Relaxed structures: Si0.0625Ge0.9375/Si0.6875Ge0.3125 on Si(001)

Each layer is strained to the substrate's lattice, and an alloy is one quasirandom cell.

A superlattice of the two layers (Ge61Si35), relaxed in r2SCAN:
96
Lattice="7.682 0 0 0 7.682 0 0 0 33.9657" pbc="T T T"
Ge 3.804 0.023 0.742
Ge 0.007 3.846 0.699
Ge 3.836 3.821 0.707
Ge 0.039 7.678 0.72
Si 1.914 0.003 2.17
Ge 1.92 3.838 2.164
Ge 5.764 3.844 2.153
Ge 5.769 7.68 2.152
Ge 1.917 1.895 3.592
Ge 5.766 1.92 3.603
Ge 1.921 5.788 3.588
Ge 5.763 5.762 3.608
Ge 3.839 1.917 5.047
Ge 0.003 1.916 5.054
Ge 0.005 5.765 5.058
Ge 3.837 5.764 5.051
Ge 0 0.005 6.513
Ge 3.842 0.001 6.502
Ge 0.003 3.835 6.508
Ge 3.838 3.84 6.498
Ge 1.925 0.005 7.957
Ge 5.757 0.005 7.957
Ge 1.925 3.834 7.959
Ge 5.757 3.835 7.959
Ge 1.949 1.919 9.423
Ge 5.733 1.915 9.427
Ge 1.921 5.762 9.398
Ge 5.761 5.765 9.402
Ge 0.002 1.914 10.849
Ge 0.002 5.767 10.85
Si 3.838 1.914 10.851
Ge 3.839 5.766 10.852
Ge 0.025 0 12.315
Ge 3.816 0.027 12.292
Ge 3.841 3.812 12.266
Ge 7.681 3.839 12.287
Si 1.926 0.004 13.724
Ge 5.757 0.005 13.738
Ge 1.923 3.837 13.725
Ge 5.758 3.835 13.731
Ge 1.918 1.891 15.149
Ge 1.922 5.79 15.142
Ge 5.763 1.924 15.194
Ge 5.759 5.757 15.179
Ge 0.017 1.916 16.634
Ge 3.824 1.937 16.624
Ge 3.829 5.745 16.616
Ge 0.011 5.766 16.625
Si 0.007 0 18.037
Si 0.036 3.841 18.022
Si 3.802 3.845 18.027
Ge 3.835 7.678 18.066
Si 5.799 0.004 19.405
Ge 5.76 3.836 19.378
Si 1.918 3.861 19.415
Si 1.882 7.662 19.43
Ge 1.915 1.919 20.814
Ge 5.766 1.895 20.831
Si 1.89 5.763 20.791
Ge 5.793 5.786 20.808
Si 0.004 1.936 22.226
Si 3.837 1.884 22.219
Si 0.028 5.746 22.205
Ge 3.811 5.802 22.196
Si 3.834 0.022 23.631
Si 0.004 3.845 23.562
Ge 3.838 3.821 23.581
Ge 0.006 7.679 23.611
Si 1.94 0.004 25.006
Si 5.741 0.001 25.003
Ge 1.887 3.839 25.002
Ge 5.796 3.842 24.996
Si 1.914 1.896 26.378
Si 5.768 1.9 26.383
Si 1.917 5.788 26.373
Si 5.764 5.784 26.378
Si 0.006 1.906 27.74
Si 3.834 1.937 27.721
Si 3.838 5.746 27.716
Si 0.003 5.778 27.735
Si 0.004 0.001 29.111
Si 0.026 3.841 29.071
Si 3.813 3.844 29.081
Ge 3.837 7.679 29.115
Ge 5.764 3.836 30.448
Si 5.791 0.004 30.474
Si 1.915 3.86 30.46
Si 1.891 7.663 30.493
Si 1.889 5.755 31.844
Ge 1.914 1.927 31.868
Ge 5.769 1.895 31.902
Ge 5.796 5.786 31.877
Si 0.011 1.919 33.289
Si 3.831 1.914 33.277
Si 0.036 5.763 33.266
Ge 3.806 5.771 33.252
